Relaxed surfaces of YO (Fm-3m)

Miller indices refer to the conventional cell with roughly a = 4.8 Å. A slab's termination, or an adsorbate's site, needn't be the most stable one. Unless it was free, the lattice is the bulk crystal's, which may come from another functional.

A (100) slab (4 O and 4 Y atoms), relaxed in r2SCAN:
8
Lattice="3.3914 0 0 0 3.3914 0 0 0 22.4943" pbc="T T F"
Y 0 0 7.575
O 1.696 1.696 7.742
O 0 0 9.798
Y 1.696 1.696 10.142
Y 0 0 12.353
O 1.696 1.696 12.697
O 0 0 14.752
Y 1.696 1.696 14.919

A (100) slab with H added as an adsorbate (1 H, 16 O and 16 Y atoms), relaxed in r2SCAN with the first 16 atoms held:
33
Lattice="6.7828 0 0 0 6.7828 0 0 0 22.4943" pbc="T T F"
Y 0 0 6.325
Y 3.391 0 6.325
Y 0 3.391 6.325
Y 3.391 3.391 6.325
O 1.696 1.696 6.492
O 5.087 1.696 6.492
O 1.696 5.087 6.492
O 5.087 5.087 6.492
O 0 0 8.548
O 3.391 0 8.548
O 0 3.391 8.548
O 3.391 3.391 8.548
Y 1.696 1.696 8.892
Y 5.087 1.696 8.892
Y 1.696 5.087 8.892
Y 5.087 5.087 8.892
Y 0.003 0 11.097
Y 3.388 0 11.097
Y 0.015 3.391 11.125
Y 3.377 3.391 11.125
O 5.087 1.705 11.434
O 5.087 5.077 11.434
O 1.696 1.693 11.483
O 1.696 5.09 11.483
O 3.485 0 13.42
O 6.689 0 13.42
O 3.398 3.391 13.538
O 6.777 3.391 13.538
Y 5.087 1.698 13.645
Y 5.087 5.085 13.645
Y 1.696 1.616 13.771
Y 1.696 5.167 13.771
H 1.696 0 15.248

A (100) slab with H added as an adsorbate (1 H, 16 O and 16 Y atoms), relaxed in r2SCAN with the first 16 atoms held:
33
Lattice="6.7828 0 0 0 6.7828 0 0 0 22.4943" pbc="T T F"
Y 0 0 6.325
Y 3.391 0 6.325
Y 0 3.391 6.325
Y 3.391 3.391 6.325
O 1.696 1.696 6.492
O 5.087 1.696 6.492
O 1.696 5.087 6.492
O 5.087 5.087 6.492
O 0 0 8.548
O 3.391 0 8.548
O 0 3.391 8.548
O 3.391 3.391 8.548
Y 1.696 1.696 8.892
Y 5.087 1.696 8.892
Y 1.696 5.087 8.892
Y 5.087 5.087 8.892
Y 3.39 0.006 11.11
Y 0.006 3.39 11.11
Y 3.39 3.39 11.115
Y 6.782 6.782 11.09
O 1.695 1.695 11.419
O 5.078 5.078 11.447
O 5.088 1.697 11.484
O 1.697 5.088 11.484
O 6.73 6.73 13.406
O 3.417 0.009 13.531
O 0.009 3.417 13.531
O 3.407 3.407 13.539
Y 5.072 5.072 13.649
Y 1.728 1.728 13.72
Y 5.16 1.671 13.693
Y 1.671 5.16 13.693
H 1.036 1.036 15.559

A (100) slab with S added as an adsorbate (16 O, 1 S and 16 Y atoms), relaxed in r2SCAN with the first 16 atoms held:
33
Lattice="6.7828 0 0 0 6.7828 0 0 0 22.4943" pbc="T T F"
Y 0 0 6.325
Y 3.391 0 6.325
Y 0 3.391 6.325
Y 3.391 3.391 6.325
O 1.696 1.696 6.492
O 5.087 1.696 6.492
O 1.696 5.087 6.492
O 5.087 5.087 6.492
O 0 0 8.548
O 3.391 0 8.548
O 0 3.391 8.548
O 3.391 3.391 8.548
Y 1.696 1.696 8.892
Y 5.087 1.696 8.892
Y 1.696 5.087 8.892
Y 5.087 5.087 8.892
Y 0 3.401 11.077
Y 3.391 3.418 11.121
Y 0 6.774 11.077
Y 3.391 6.757 11.121
O 1.718 1.696 11.426
O 5.065 1.696 11.426
O 1.691 5.087 11.471
O 5.092 5.087 11.471
O 0 0.116 13.359
O 0 3.275 13.359
O 3.391 0.012 13.615
Y 1.683 1.696 13.605
Y 5.1 1.696 13.605
O 3.391 3.379 13.615
Y 1.629 5.087 13.808
Y 5.154 5.087 13.808
S 0 5.087 15.872

A (100) slab with S added as an adsorbate (16 O, 1 S and 16 Y atoms), relaxed in r2SCAN with the first 16 atoms held:
33
Lattice="6.7828 0 0 0 6.7828 0 0 0 22.4943" pbc="T T F"
Y 0 0 6.325
Y 3.391 0 6.325
Y 0 3.391 6.325
Y 3.391 3.391 6.325
O 1.696 1.696 6.492
O 5.087 1.696 6.492
O 1.696 5.087 6.492
O 5.087 5.087 6.492
O 0 0 8.548
O 3.391 0 8.548
O 0 3.391 8.548
O 3.391 3.391 8.548
Y 1.696 1.696 8.892
Y 5.087 1.696 8.892
Y 1.696 5.087 8.892
Y 5.087 5.087 8.892
Y 0 0 10.987
Y 3.391 0 11.134
Y 0 3.391 11.134
Y 3.391 3.391 11.166
O 1.71 1.71 11.488
O 5.073 1.71 11.488
O 1.71 5.073 11.488
O 5.073 5.073 11.488
O 0 0 13.087
O 3.391 0 13.597
O 0 3.391 13.597
O 3.391 3.391 13.677
Y 1.625 1.625 13.751
Y 5.158 1.625 13.751
Y 1.625 5.158 13.751
Y 5.158 5.158 13.751
S 0 0 15.722

A (100) slab with S added as an adsorbate (16 O, 1 S and 16 Y atoms), relaxed in r2SCAN with the first 16 atoms held:
33
Lattice="6.7828 0 0 0 6.7828 0 0 0 22.4943" pbc="T T F"
Y 0 0 6.325
Y 3.391 0 6.325
Y 0 3.391 6.325
Y 3.391 3.391 6.325
O 1.696 1.696 6.492
O 5.087 1.696 6.492
O 1.696 5.087 6.492
O 5.087 5.087 6.492
O 0 0 8.548
O 3.391 0 8.548
O 0 3.391 8.548
O 3.391 3.391 8.548
Y 1.696 1.696 8.892
Y 5.087 1.696 8.892
Y 1.696 5.087 8.892
Y 5.087 5.087 8.892
Y 6.779 6.779 11.005
Y 3.401 3.401 11.143
Y 6.772 3.393 11.124
Y 3.393 6.772 11.124
O 1.73 1.73 11.428
O 5.071 1.695 11.493
O 1.695 5.071 11.493
O 5.082 5.082 11.477
O 0.115 0.115 13.135
Y 1.701 1.701 13.634
O 6.775 3.339 13.575
O 3.339 6.775 13.575
O 3.369 3.369 13.666
Y 5.18 1.548 13.766
Y 5.059 5.059 13.766
Y 1.548 5.18 13.766
S 6.349 6.349 15.737

A (100) slab (16 O and 16 Y atoms), relaxed in r2SCAN with the first 16 atoms held:
32
Lattice="6.7828 0 0 0 6.7828 0 0 0 22.4943" pbc="T T F"
Y 0 0 6.325
Y 3.391 0 6.325
Y 0 3.391 6.325
Y 3.391 3.391 6.325
O 1.696 1.696 6.492
O 5.087 1.696 6.492
O 1.696 5.087 6.492
O 5.087 5.087 6.492
O 0 0 8.548
O 3.391 0 8.548
O 0 3.391 8.548
O 3.391 3.391 8.548
Y 1.696 1.696 8.892
Y 5.087 1.696 8.892
Y 1.696 5.087 8.892
Y 5.087 5.087 8.892
Y 0 0 11.11
Y 3.391 0 11.11
Y 0 3.391 11.11
Y 3.391 3.392 11.11
O 1.696 1.696 11.467
O 5.087 1.696 11.467
O 1.695 5.087 11.467
O 5.088 5.087 11.467
O 0 0 13.508
O 3.391 0 13.51
O 0 3.391 13.508
O 3.391 3.391 13.51
Y 1.696 1.696 13.68
Y 5.087 1.696 13.68
Y 1.696 5.087 13.68
Y 5.087 5.087 13.68
